Relaxed structures from a DFT study of N on O's site in amorphous Ga-Zn oxide (Ga:Zn = 1:5)

They can include metastable forms and reference structures, such as a clean host or a free molecule. Learned potentials proposed many of the starting structures, and made any amorphous part.

A periodic cell (Ga12NO77Zn60, charge +1), relaxed in r2SCAN:
150
Lattice="12.4306 0 0 0 12.4306 0 0 0 12.4306" pbc="T T T"
O 7.419 0.965 -0.001
O 4.783 3.183 0.267
Zn 5.904 1.685 0.749
Zn 5.062 5.135 0.682
O 9.084 6.252 0.661
Ga 7.699 7.469 0.735
O 5.535 10.338 0.847
Zn 0.642 1.136 0.924
Zn 3.206 2.395 0.964
Ga 3.968 11.29 0.987
Zn 0.523 7.096 1.085
O 0.829 9.05 1.159
Zn 9.975 11.923 1.321
O 4.254 0.669 1.393
Zn 10.416 2.571 1.499
O 9.947 9.932 1.572
O 11.523 0.644 1.918
O 3.818 7.885 1.935
O 1.657 2.562 2.044
Zn 10.3 5.855 2.112
Zn 11.638 9.306 2.207
O 11.272 4.099 2.334
O 7.31 8.379 2.274
Zn 5.346 9.034 2.319
O 8.401 11.965 2.44
Zn 0.77 4.248 2.476
O 4.726 5.04 2.525
O 1.683 5.956 2.468
O 11.568 7.3 2.543
Zn 2.312 9.085 2.459
O 3.139 10.828 2.552
O 6.286 1.904 2.753
Zn 8.312 10.082 2.819
O 9.043 2.53 2.885
Ga 3.511 6.384 2.905
Zn 4.788 0.706 3.204
Ga 7.928 1.101 3.217
Zn 5.575 3.611 3.481
Ga 12.132 0.049 3.678
O 9.121 5.954 3.719
O 11.93 10.614 3.795
Zn 0.457 6.892 3.904
Zn 7.954 7.458 3.867
Zn 2.105 2.293 3.975
Zn 8.626 4.075 3.989
O 5.35 9.65 4.139
O 1.398 0.531 4.188
Zn 11.19 2.915 4.195
O 1.691 8.325 4.234
Zn 3.858 10.801 4.419
O 3.876 3.059 4.507
O 0.66 3.569 4.454
O 8.772 9.195 4.632
O 10.941 1.03 4.652
O 3.956 6.586 4.714
Zn 10.492 9.794 4.775
O 6.903 3.954 4.89
O 4.834 0.177 4.98
O 7.839 0.538 4.999
Zn 10.242 5.94 5.34
Zn 5.198 8.19 5.303
Zn 0.916 9.701 5.341
O 10.136 3.998 5.411
Zn 3.942 4.774 5.483
O 6.918 7.271 5.512
O 12.225 6.17 5.616
O 2.508 10.739 5.796
Zn 9.575 0.582 5.877
Ga 6.394 0.144 6.039
Zn 4.478 2.02 6.013
Ga 0.704 4.54 5.997
Zn 2.573 7.268 5.985
Zn 1.813 0.105 6.068
Zn 6.618 5.504 6.079
O 11.604 9.483 6.314
O 2.317 5.247 6.462
Zn 8.352 8.234 6.488
Zn 7.665 3.045 6.575
O 2.905 1.501 6.949
O 9.852 7.052 6.889
O 6.163 1.81 6.998
O 0.196 0.001 7.109
O 9.233 2.039 7.134
Zn 11.796 7.67 7.09
O 4.361 8.308 7.058
O 4.977 4.861 7.221
O 1.509 8.344 7.186
Zn 10.522 3.46 7.255
Zn 11.374 11.109 7.276
O 6.359 11.318 7.313
O 0.143 3.497 7.442
O 7.917 4.848 7.446
Zn 3.036 9.73 7.372
O 9.555 11.658 7.546
Zn 0.21 1.572 8.132
Zn 3.293 4.951 8.218
O 7.662 8.839 8.219
Zn 7.971 10.729 8.174
Zn 9.405 5.794 8.372
Zn 5.667 8.22 8.392
Zn 9.586 0.907 8.65
Ga 3.372 1.464 8.687
Zn 6.395 5.011 8.681
Zn 0.134 5.002 8.919
O 11.973 6.97 8.95
O 3.519 10.737 8.921
Zn 5.299 11.492 8.944
O 10.577 4.355 8.998
Zn 1.423 7.753 9.031
Zn 6.451 1.918 9.062
O 1.999 5.885 9.23
O 4.865 0.862 9.471
O 1.693 1.096 9.462
O 11.233 1.376 9.548
O 3.253 3.245 9.508
O 6.375 6.779 9.494
O 8.102 1.098 9.826
Zn 7.994 7.938 9.913
N 6.386 3.634 10.016
O 9.426 6.627 10.227
O 6.882 10.968 10.169
Ga 1.738 2.684 10.506
Zn 11.047 3.187 10.47
O 4.857 8.764 10.501
O 1.705 8.926 10.516
Ga 3.307 9.767 10.479
O 0.471 3.921 10.623
Ga 11.231 7.209 10.649
Zn 4.648 3.784 10.831
O 7.519 3.866 10.982
Zn 5.06 6.887 10.989
Zn 1.874 12.309 11.021
Zn 11.114 0.267 11.134
Ga 7.839 12.194 11.122
Zn 1.845 5.755 11.164
O 11.149 8.951 11.171
Zn 8.471 2.307 11.466
Zn 8.27 5.534 11.47
O 3.756 5.535 11.555
Zn 6.185 9.763 11.595
O 9.536 11.649 11.719
O 0.129 6.439 11.774
O 7.905 8.729 11.759
Zn 0.42 9.771 11.784
O 3.169 11.111 11.763
O 0.203 11.794 11.862
O 1.96 1.666 12.021
O 10.323 2.262 12.034
Zn 9.644 9.645 12.076
O 6.418 6.355 12.39

A periodic cell (Ga12NO77Zn60, charge +1), relaxed in HSE06:
150
Lattice="12.4306 0 0 0 12.4306 0 0 0 12.4306" pbc="T T T"
O 4.791 3.182 0.254
Zn 5.901 1.676 0.748
Zn 5.052 5.137 0.689
O 9.067 6.241 0.68
Ga 7.703 7.475 0.74
Zn 3.227 2.37 0.943
O 5.555 10.354 0.859
Ga 3.982 11.284 0.99
Zn 0.632 1.363 1.071
Zn 0.522 7.088 1.102
O 0.859 9.025 1.151
Zn 10.026 11.957 1.274
O 4.256 0.665 1.396
Zn 10.222 2.899 1.432
O 9.989 9.962 1.548
O 11.631 0.526 1.892
O 3.853 7.884 1.949
O 1.724 2.673 2.068
Zn 10.291 5.945 2.145
Zn 11.684 9.349 2.194
O 7.337 8.408 2.266
Zn 5.368 9.056 2.336
O 11.274 4.18 2.371
O 8.46 12.004 2.412
Zn 0.769 4.306 2.533
O 4.717 5.034 2.529
O 1.697 5.994 2.492
Zn 2.338 9.077 2.453
O 11.579 7.346 2.567
O 3.163 10.823 2.555
O 6.31 1.902 2.742
Zn 8.373 10.113 2.797
O 9.045 2.579 2.92
Ga 3.53 6.395 2.92
Zn 4.828 0.7 3.2
Ga 7.959 1.114 3.209
Zn 5.572 3.603 3.481
Ga 12.155 0.015 3.666
O 9.113 5.996 3.741
O 11.958 10.586 3.822
Zn 0.471 6.932 3.919
Zn 7.951 7.509 3.879
Zn 2.102 2.313 4.002
Zn 8.617 4.126 4.029
O 1.401 0.547 4.191
Zn 11.167 2.894 4.177
O 5.342 9.647 4.161
O 1.725 8.336 4.252
Zn 3.853 10.8 4.432
O 3.888 3.048 4.52
O 0.641 3.567 4.462
O 10.939 0.999 4.608
O 8.789 9.227 4.626
O 3.972 6.577 4.723
Zn 10.521 9.769 4.802
O 6.889 3.967 4.889
O 4.85 0.171 4.974
O 7.841 0.52 4.978
Zn 10.254 5.952 5.344
Zn 5.203 8.193 5.329
O 10.151 4.012 5.398
Zn 0.932 9.69 5.37
Zn 3.93 4.766 5.484
O 6.925 7.282 5.522
O 12.23 6.178 5.617
O 2.51 10.751 5.819
Zn 9.58 0.577 5.854
Ga 6.406 0.138 6.032
Zn 4.466 1.982 6.017
Ga 0.686 4.541 5.997
Zn 2.585 7.261 5.989
Zn 1.792 0.108 6.076
Zn 6.607 5.513 6.076
O 11.613 9.478 6.35
O 2.302 5.239 6.452
Zn 8.353 8.229 6.504
Zn 7.645 3.049 6.576
O 9.848 7.047 6.9
O 2.895 1.496 6.967
O 6.164 1.798 6.984
O 0.173 0.007 7.115
O 9.232 2.043 7.09
Zn 11.784 7.659 7.112
O 4.373 8.306 7.082
Zn 10.525 3.457 7.231
O 4.958 4.855 7.213
O 1.521 8.34 7.19
Zn 11.371 11.098 7.311
O 6.36 11.326 7.315
O 0.143 3.483 7.431
O 7.897 4.845 7.439
Zn 3.047 9.726 7.379
O 9.555 11.662 7.56
Zn 0.197 1.564 8.154
Zn 3.269 4.903 8.204
O 7.678 8.844 8.232
Zn 7.961 10.736 8.189
Zn 9.391 5.771 8.371
Zn 5.676 8.243 8.428
Zn 9.538 0.942 8.62
Ga 3.336 1.458 8.707
Zn 6.369 5.028 8.664
Zn 0.129 4.964 8.93
O 3.521 10.707 8.944
Zn 5.289 11.495 8.944
O 10.571 4.336 8.965
O 11.978 6.939 8.957
Zn 1.439 7.701 9.004
Zn 6.404 1.931 9.053
O 1.99 5.834 9.228
O 4.837 0.857 9.461
O 1.673 1.087 9.49
O 3.213 3.222 9.54
O 6.386 6.779 9.5
O 11.188 1.358 9.557
O 8.065 1.11 9.804
Zn 8.009 7.924 9.92
N 6.342 3.655 9.996
O 9.414 6.582 10.233
O 6.886 10.973 10.165
Ga 1.702 2.658 10.534
Zn 11.016 3.186 10.47
O 1.815 8.762 10.549
O 4.9 8.772 10.51
Ga 3.332 9.741 10.498
O 0.437 3.883 10.626
Ga 11.216 7.144 10.647
Zn 4.616 3.798 10.828
O 7.45 3.884 10.934
Zn 11.168 12.406 10.873
Zn 5.088 6.895 11.005
O 11.126 8.88 11.149
Ga 7.848 12.201 11.096
Zn 1.861 12.279 11.066
Zn 1.867 5.814 11.16
Zn 8.38 2.321 11.434
Zn 8.241 5.517 11.489
O 3.766 5.555 11.562
Zn 6.21 9.775 11.608
O 0.201 11.532 11.573
Zn 0.453 9.605 11.718
O 9.546 11.647 11.668
O 0.128 6.419 11.79
O 7.92 8.723 11.762
O 3.199 11.095 11.768
O 1.887 1.643 12.064
O 10.158 2.559 12.053
Zn 9.666 9.636 12.073
O 7.397 0.944 12.404
O 6.424 6.358 12.413

A periodic cell (Ga12NO77Zn60, net moment 1 μB), relaxed in r2SCAN:
150
Lattice="12.4306 0 0 0 12.4306 0 0 0 12.4306" pbc="T T T"
O 6.304 6.415 0.096
O 4.746 3.199 0.243
Zn 4.999 5.143 0.722
Ga 7.637 7.502 0.72
Zn 5.869 1.693 0.793
O 9.179 6.528 0.791
Zn 0.378 1.538 0.949
Zn 3.161 2.38 0.949
O 5.541 10.368 0.864
Ga 3.959 11.297 0.999
Zn 10.093 2.936 1.111
Zn 0.501 7.125 1.115
O 0.861 9.059 1.149
Zn 10.118 11.986 1.329
O 4.242 0.685 1.41
O 9.99 9.961 1.562
O 11.873 0.137 1.899
O 1.626 2.693 2.032
O 3.833 7.889 1.966
Zn 10.329 5.995 2.239
Zn 11.696 9.409 2.218
O 11.182 4.19 2.253
O 7.312 8.447 2.279
Zn 5.356 9.06 2.342
O 8.422 12.016 2.304
Zn 0.675 4.331 2.477
O 1.659 6.003 2.504
Zn 2.32 9.084 2.474
O 4.635 4.991 2.553
O 11.604 7.404 2.626
O 3.157 10.824 2.573
O 6.296 1.896 2.772
O 9.064 2.584 2.795
Zn 8.38 10.13 2.765
Ga 3.494 6.397 2.937
Zn 4.781 0.697 3.217
Ga 7.982 1.117 3.157
Zn 5.547 3.593 3.486
Ga 12.253 12.373 3.683
O 9.074 6.01 3.765
Zn 2.035 2.322 3.948
Zn 8.601 4.122 3.907
Zn 7.93 7.542 3.887
O 12.015 10.504 3.941
Zn 11.07 2.869 4.032
Zn 0.475 6.943 3.967
O 5.319 9.639 4.18
O 1.468 0.534 4.254
O 1.762 8.327 4.283
O 0.555 3.573 4.411
O 10.944 0.963 4.508
O 3.853 3.01 4.491
Zn 3.826 10.796 4.451
O 3.991 6.56 4.738
O 8.76 9.244 4.66
Zn 10.505 9.747 4.843
O 7.9 0.488 4.928
O 6.901 3.989 4.852
O 4.869 0.134 4.977
Zn 5.199 8.185 5.344
O 10.089 3.962 5.363
Zn 10.195 5.907 5.376
Zn 0.923 9.667 5.423
Zn 3.906 4.724 5.451
O 6.919 7.27 5.547
O 12.174 6.172 5.635
Zn 9.654 0.532 5.826
O 2.505 10.754 5.854
Ga 6.462 0.101 5.986
Zn 4.454 1.936 5.977
Ga 0.645 4.52 5.965
Zn 2.601 7.252 5.99
Zn 1.783 0.114 6.134
Zn 6.582 5.497 6.088
O 2.276 5.221 6.404
O 11.581 9.445 6.421
Zn 7.735 3.04 6.454
Zn 8.311 8.247 6.552
O 6.201 1.81 6.862
O 9.783 7.018 6.921
O 2.901 1.509 6.964
O 9.253 1.998 7.045
O 0.113 0.025 7.09
Zn 11.734 7.631 7.114
O 4.383 8.283 7.106
Zn 10.535 3.417 7.228
O 4.926 4.821 7.198
O 1.553 8.353 7.176
O 6.395 11.354 7.337
O 0.129 3.481 7.419
Zn 3.081 9.728 7.391
Zn 11.359 11.078 7.37
O 7.827 4.78 7.495
O 9.534 11.641 7.575
Zn 0.128 1.553 8.19
Zn 3.225 4.899 8.175
O 7.629 8.825 8.307
Zn 7.961 10.732 8.288
Zn 9.365 5.717 8.365
Zn 5.648 8.231 8.489
Zn 9.552 0.927 8.627
Ga 3.302 1.513 8.716
Zn 6.277 4.943 8.683
Zn 6.385 1.93 8.822
Zn 0.069 4.949 8.928
O 12.014 6.967 8.93
O 3.563 10.739 8.94
O 10.546 4.315 8.971
Zn 1.486 7.715 8.987
Zn 5.317 11.545 8.967
O 1.966 5.836 9.203
O 4.846 0.931 9.424
O 1.639 1.127 9.468
O 3.179 3.268 9.538
O 6.315 6.679 9.522
O 11.143 1.434 9.554
O 8.023 1.234 9.71
N 6.289 3.541 10.024
Zn 7.942 7.818 9.975
O 9.495 6.643 10.196
O 6.911 11.124 10.214
Ga 1.645 2.686 10.548
O 1.837 8.764 10.55
O 4.941 8.804 10.496
Ga 3.345 9.768 10.495
Zn 10.931 3.135 10.641
O 0.413 3.958 10.648
Ga 11.287 7.269 10.601
Zn 4.563 3.878 10.826
Zn 7.708 2.829 11.103
Zn 1.797 5.757 11.14
Zn 5.064 6.936 11.078
Zn 1.839 12.318 11.093
Ga 7.897 12.424 11.112
Zn 11.183 0.258 11.157
O 11.115 8.964 11.153
O 0.186 11.502 11.345
O 3.718 5.566 11.556
Zn 6.247 9.877 11.601
Zn 9.136 5.477 11.671
O 7.891 8.744 11.739
Zn 0.458 9.658 11.714
O 9.502 11.723 11.729
O 9.287 3.648 11.798
O 0.105 6.474 11.793
O 3.208 11.125 11.761
O 1.931 1.657 12.036
Zn 9.632 9.716 12.065
O 7.408 1.291 12.304
O 11.224 1.924 12.322

A periodic cell (Ga12NO77Zn60, net moment 1 μB), relaxed in HSE06:
150
Lattice="12.4306 0 0 0 12.4306 0 0 0 12.4306" pbc="T T T"
O 6.311 6.405 0.1
O 4.734 3.202 0.266
Zn 4.983 5.154 0.733
Ga 7.631 7.502 0.723
Zn 5.862 1.699 0.793
O 9.165 6.523 0.792
O 5.537 10.366 0.864
Zn 0.373 1.528 0.952
Zn 3.155 2.35 0.953
Ga 3.96 11.291 0.995
Zn 10.096 2.957 1.102
Zn 0.499 7.14 1.108
O 0.857 9.069 1.143
Zn 10.111 11.976 1.336
O 4.247 0.672 1.41
O 9.989 9.958 1.56
O 11.869 0.13 1.907
O 1.62 2.688 2.032
O 3.826 7.888 1.972
O 11.18 4.199 2.249
Zn 10.327 6.008 2.235
Zn 11.7 9.419 2.222
O 7.307 8.443 2.276
Zn 5.349 9.063 2.346
O 8.423 12.017 2.317
Zn 0.675 4.326 2.473
O 1.656 6.003 2.5
Zn 2.318 9.089 2.468
O 4.634 5.009 2.564
O 11.605 7.41 2.616
O 3.167 10.823 2.57
O 6.304 1.896 2.768
O 9.063 2.587 2.786
Zn 8.385 10.124 2.768
Ga 3.484 6.404 2.943
Zn 4.815 0.682 3.208
Ga 7.989 1.123 3.155
Zn 5.54 3.593 3.483
Ga 12.249 12.369 3.688
O 9.078 6.016 3.761
Zn 2.022 2.324 3.947
Zn 8.602 4.131 3.89
Zn 7.933 7.548 3.886
O 12.008 10.506 3.948
Zn 11.069 2.872 4.034
Zn 0.473 6.946 3.954
O 5.312 9.631 4.184
O 1.455 0.539 4.263
O 1.753 8.328 4.282
O 0.55 3.582 4.41
O 10.947 0.964 4.508
O 3.85 3.013 4.492
Zn 3.827 10.792 4.454
O 3.976 6.561 4.739
O 8.77 9.245 4.654
O 6.906 3.997 4.834
O 7.902 0.498 4.925
Zn 10.514 9.739 4.868
O 4.887 0.131 4.972
Zn 5.198 8.176 5.349
O 10.078 3.957 5.362
Zn 10.193 5.899 5.371
Zn 0.931 9.663 5.437
Zn 3.887 4.728 5.453
O 6.919 7.266 5.541
O 12.17 6.172 5.625
Zn 9.652 0.547 5.825
O 2.509 10.759 5.858
Ga 6.47 0.115 5.984
Zn 4.451 1.923 5.963
Ga 0.635 4.525 5.962
Zn 2.594 7.257 5.992
Zn 1.78 0.114 6.14
Zn 6.584 5.492 6.08
Zn 7.746 3.052 6.436
O 2.26 5.224 6.404
O 11.586 9.446 6.439
Zn 8.304 8.232 6.554
O 6.207 1.825 6.845
O 9.78 7.01 6.915
O 2.914 1.505 6.972
O 0.114 0.017 7.101
O 9.252 2 7.051
Zn 11.72 7.624 7.113
O 4.391 8.29 7.11
Zn 10.537 3.414 7.229
O 4.913 4.825 7.19
O 1.565 8.366 7.179
O 0.126 3.483 7.409
Zn 3.094 9.735 7.392
Zn 11.371 11.067 7.412
O 6.408 11.393 7.351
O 7.824 4.782 7.488
O 9.546 11.634 7.586
Zn 0.138 1.544 8.198
Zn 3.207 4.889 8.168
O 7.633 8.828 8.304
Zn 7.96 10.733 8.288
Zn 9.361 5.716 8.366
Zn 5.648 8.225 8.498
Zn 9.559 0.922 8.623
Ga 3.313 1.529 8.717
Zn 6.265 4.936 8.662
Zn 6.423 1.9 8.798
Zn 0.066 4.946 8.931
O 12.009 6.97 8.927
O 3.579 10.734 8.95
O 10.548 4.32 8.964
Zn 1.477 7.715 8.981
Zn 5.318 11.564 8.98
O 1.961 5.839 9.201
O 4.859 0.962 9.42
O 1.656 1.133 9.467
O 3.177 3.272 9.547
O 6.318 6.67 9.519
O 11.145 1.437 9.552
O 8.034 1.223 9.717
N 6.286 3.546 10.04
Zn 7.939 7.817 9.975
O 9.497 6.644 10.196
O 6.908 11.125 10.225
Ga 1.647 2.68 10.549
O 1.841 8.771 10.537
O 4.937 8.796 10.504
Ga 3.349 9.764 10.498
Zn 10.938 3.134 10.64
O 0.421 3.952 10.646
Ga 11.286 7.272 10.594
Zn 4.547 3.869 10.854
Zn 7.725 2.791 11.106
Zn 1.797 5.761 11.132
Zn 5.078 6.927 11.08
O 11.111 8.965 11.138
Zn 1.844 12.315 11.09
Ga 7.898 12.412 11.118
Zn 11.184 0.262 11.159
O 0.188 11.505 11.324
O 3.717 5.572 11.562
Zn 6.244 9.867 11.603
Zn 9.126 5.484 11.672
O 7.889 8.739 11.742
Zn 0.457 9.661 11.698
O 9.504 11.722 11.727
O 9.286 3.656 11.784
O 0.101 6.48 11.787
O 3.209 11.118 11.762
O 1.926 1.653 12.032
Zn 9.635 9.713 12.065
O 7.388 1.267 12.3
O 11.223 1.924 12.326

A periodic cell (Ga12NO77Zn60, charge -1), relaxed in r2SCAN:
150
Lattice="12.4306 0 0 0 12.4306 0 0 0 12.4306" pbc="T T T"
O 6.319 6.406 0.082
O 4.716 3.19 0.276
Zn 4.994 5.13 0.687
Ga 7.64 7.498 0.715
Zn 5.878 1.712 0.769
O 9.184 6.523 0.78
Zn 0.371 1.519 0.944
O 5.538 10.37 0.867
Zn 3.148 2.355 0.953
Ga 3.953 11.294 1.002
Zn 10.084 2.937 1.112
Zn 0.508 7.116 1.112
O 0.859 9.052 1.155
Zn 10.111 11.99 1.316
O 4.253 0.675 1.407
O 9.99 9.959 1.566
O 11.875 0.113 1.896
O 1.613 2.673 2.034
O 3.832 7.893 1.972
O 11.195 4.182 2.249
Zn 10.322 5.977 2.231
Zn 11.691 9.397 2.219
O 7.314 8.442 2.277
Zn 5.36 9.058 2.336
O 8.432 12.02 2.318
Zn 0.686 4.324 2.474
O 4.68 5.02 2.54
O 1.674 5.995 2.499
Zn 2.32 9.081 2.478
O 11.608 7.386 2.62
O 3.142 10.826 2.573
O 6.303 1.911 2.765
O 9.07 2.592 2.815
Zn 8.383 10.13 2.768
Ga 3.512 6.391 2.934
Zn 4.799 0.714 3.212
Ga 7.98 1.126 3.16
Zn 5.559 3.611 3.486
Ga 12.246 12.372 3.681
O 9.079 6.006 3.765
Zn 7.931 7.533 3.885
O 12.013 10.501 3.938
Zn 2.045 2.319 3.952
Zn 11.081 2.874 4.018
Zn 8.597 4.114 3.969
Zn 0.484 6.93 3.959
O 1.463 0.531 4.247
O 5.315 9.647 4.17
O 1.758 8.324 4.284
O 0.573 3.575 4.411
Zn 3.826 10.808 4.446
O 10.943 0.969 4.505
O 3.857 3.02 4.485
O 8.767 9.245 4.645
O 3.99 6.557 4.738
O 7.879 0.488 4.929
O 6.886 3.998 4.879
Zn 10.507 9.748 4.854
O 4.857 0.141 4.971
O 10.134 3.983 5.348
Zn 5.197 8.187 5.328
Zn 10.211 5.925 5.373
Zn 0.92 9.674 5.405
Zn 3.938 4.723 5.488
O 6.922 7.286 5.546
O 12.198 6.174 5.634
Zn 9.634 0.56 5.817
O 2.499 10.752 5.85
Ga 6.444 0.111 6
Zn 4.445 1.949 5.983
Ga 0.662 4.516 5.971
Zn 2.6 7.232 5.995
Zn 1.775 0.113 6.128
Zn 6.561 5.524 6.136
O 2.292 5.211 6.422
O 11.594 9.464 6.423
Zn 7.663 3.057 6.538
Zn 8.323 8.263 6.545
O 2.872 1.522 6.945
O 6.166 1.793 6.894
O 9.819 7.057 6.905
O 9.234 2.031 7.029
O 0.107 0.036 7.082
Zn 11.775 7.643 7.113
O 4.379 8.292 7.088
Zn 10.516 3.448 7.221
O 4.962 4.833 7.215
O 1.54 8.327 7.178
O 6.371 11.322 7.315
O 0.122 3.481 7.414
O 7.889 4.84 7.449
Zn 3.057 9.711 7.385
Zn 11.343 11.1 7.361
O 9.525 11.671 7.548
Zn 0.106 1.566 8.183
Zn 3.284 4.892 8.207
O 7.667 8.869 8.286
Zn 7.954 10.78 8.293
Zn 9.402 5.757 8.358
Zn 5.667 8.255 8.45
Zn 9.521 0.964 8.615
Ga 3.266 1.492 8.702
Zn 6.449 4.96 8.798
Zn 6.277 1.952 8.916
Zn 0.085 4.937 8.932
O 12.019 6.964 8.937
O 3.528 10.686 8.945
Zn 5.291 11.499 8.947
O 10.555 4.331 8.968
Zn 1.493 7.696 8.997
O 1.976 5.819 9.199
O 4.763 0.838 9.419
O 1.602 1.113 9.462
O 11.122 1.442 9.548
O 3.151 3.243 9.528
O 6.358 6.77 9.491
O 7.999 1.19 9.697
N 6.307 3.546 10.019
Zn 7.965 7.869 9.965
O 9.498 6.659 10.197
O 6.902 11.111 10.215
Ga 1.639 2.674 10.546
O 4.93 8.798 10.521
Ga 3.334 9.739 10.514
Ga 11.295 7.254 10.611
O 1.826 8.732 10.57
Zn 10.928 3.138 10.65
O 0.402 3.943 10.654
Zn 4.606 3.793 10.806
Zn 5.096 6.903 11.033
Zn 11.17 0.253 11.14
Zn 7.717 2.856 11.081
Zn 1.829 5.76 11.142
Zn 1.833 12.303 11.074
Ga 7.886 12.425 11.113
O 11.118 8.946 11.175
O 0.173 11.49 11.323
O 3.735 5.558 11.537
Zn 9.091 5.474 11.649
Zn 6.237 9.87 11.6
O 7.896 8.756 11.749
Zn 0.456 9.655 11.721
O 9.498 11.713 11.731
O 9.321 3.655 11.812
O 0.123 6.459 11.793
O 3.176 11.099 11.778
O 1.921 1.635 12.033
Zn 9.633 9.716 12.068
O 7.433 1.29 12.319
O 11.212 1.894 12.331

A periodic cell (Ga12NO77Zn60, charge -1), relaxed in HSE06:
150
Lattice="12.4306 0 0 0 12.4306 0 0 0 12.4306" pbc="T T T"
O 6.322 6.402 0.092
O 4.712 3.188 0.282
Zn 4.981 5.132 0.692
Ga 7.635 7.499 0.72
Zn 5.88 1.717 0.772
O 9.168 6.517 0.783
Zn 0.369 1.513 0.947
Zn 3.15 2.325 0.949
O 5.535 10.368 0.868
Ga 3.956 11.29 0.998
Zn 10.086 2.956 1.102
Zn 0.507 7.13 1.104
O 0.855 9.062 1.148
Zn 10.103 11.983 1.322
O 4.264 0.664 1.406
O 9.989 9.959 1.565
O 11.869 0.111 1.903
O 1.617 2.669 2.031
O 3.825 7.889 1.975
O 11.196 4.189 2.244
Zn 10.32 5.987 2.228
Zn 11.694 9.406 2.222
O 7.31 8.439 2.277
Zn 5.353 9.059 2.34
O 8.43 12.023 2.332
Zn 0.689 4.317 2.468
O 4.673 5.026 2.544
O 1.672 5.993 2.493
Zn 2.32 9.085 2.471
O 11.608 7.392 2.609
O 3.153 10.824 2.57
O 6.312 1.913 2.763
O 9.07 2.597 2.811
Zn 8.387 10.127 2.771
Ga 3.504 6.393 2.935
Zn 4.835 0.7 3.204
Ga 7.989 1.133 3.163
Zn 5.554 3.612 3.489
Ga 12.241 12.369 3.684
O 9.084 6.013 3.763
Zn 2.036 2.321 3.95
Zn 0.485 6.932 3.942
Zn 7.935 7.54 3.887
O 12.006 10.503 3.944
Zn 11.081 2.877 4.019
Zn 8.602 4.123 3.963
O 5.305 9.633 4.175
O 1.449 0.536 4.252
O 1.75 8.325 4.281
O 0.573 3.583 4.407
Zn 3.827 10.804 4.449
O 10.943 0.968 4.504
O 3.858 3.022 4.49
O 8.776 9.249 4.642
O 3.977 6.555 4.735
O 7.878 0.499 4.931
O 6.892 4.002 4.871
Zn 10.514 9.743 4.878
O 4.875 0.135 4.965
O 10.134 3.985 5.347
Zn 5.196 8.174 5.334
Zn 10.216 5.924 5.366
Zn 0.925 9.671 5.414
Zn 3.923 4.727 5.493
O 6.925 7.281 5.544
O 12.2 6.176 5.623
Zn 9.632 0.572 5.818
O 2.501 10.755 5.853
Ga 6.45 0.12 6.005
Zn 4.44 1.928 5.971
Ga 0.654 4.519 5.965
Zn 2.591 7.232 5.995
Zn 1.766 0.112 6.129
Zn 6.567 5.517 6.135
O 2.279 5.211 6.422
O 11.598 9.468 6.44
Zn 7.66 3.06 6.535
Zn 8.318 8.251 6.549
O 2.877 1.515 6.948
O 6.164 1.797 6.891
O 9.819 7.051 6.899
O 9.235 2.036 7.03
O 0.103 0.031 7.091
Zn 11.769 7.639 7.112
O 4.386 8.293 7.093
Zn 10.518 3.449 7.219
O 4.955 4.845 7.211
O 1.547 8.335 7.18
O 6.38 11.341 7.322
O 0.119 3.482 7.403
Zn 3.066 9.713 7.383
Zn 11.351 11.091 7.403
O 7.888 4.839 7.453
O 9.534 11.667 7.557
Zn 0.107 1.56 8.189
Zn 3.271 4.882 8.201
O 7.671 8.871 8.288
Zn 7.952 10.781 8.295
Zn 9.404 5.759 8.36
Zn 5.666 8.255 8.462
Zn 9.516 0.966 8.611
Ga 3.264 1.501 8.7
Zn 6.441 4.961 8.792
Zn 6.274 1.951 8.921
Zn 0.085 4.935 8.933
O 12.014 6.967 8.935
O 10.562 4.337 8.96
Zn 1.485 7.695 8.994
O 3.547 10.673 8.95
Zn 5.295 11.511 8.954
O 1.971 5.822 9.195
O 4.754 0.846 9.414
O 1.608 1.119 9.461
O 11.116 1.444 9.545
O 3.148 3.242 9.532
O 6.361 6.77 9.496
O 7.998 1.18 9.697
N 6.311 3.55 10.019
Zn 7.966 7.87 9.969
O 9.501 6.659 10.2
O 6.901 11.115 10.228
Ga 1.642 2.668 10.547
O 4.927 8.793 10.533
Ga 3.339 9.737 10.516
Zn 10.934 3.138 10.648
Ga 11.295 7.256 10.607
O 1.829 8.743 10.557
O 0.413 3.938 10.652
Zn 4.61 3.778 10.814
Zn 5.107 6.898 11.043
Zn 11.169 0.259 11.142
Zn 7.721 2.844 11.073
Zn 1.832 5.755 11.132
Zn 1.835 12.3 11.073
Ga 7.889 12.424 11.114
O 11.113 8.945 11.162
O 0.173 11.493 11.303
O 3.739 5.553 11.536
Zn 6.237 9.863 11.603
Zn 9.078 5.478 11.652
Zn 0.454 9.657 11.704
O 9.497 11.716 11.73
O 9.322 3.66 11.798
O 0.124 6.465 11.786
O 7.897 8.751 11.755
O 3.178 11.094 11.778
O 1.918 1.631 12.028
Zn 9.636 9.717 12.068
O 7.424 1.285 12.311
O 11.215 1.897 12.335
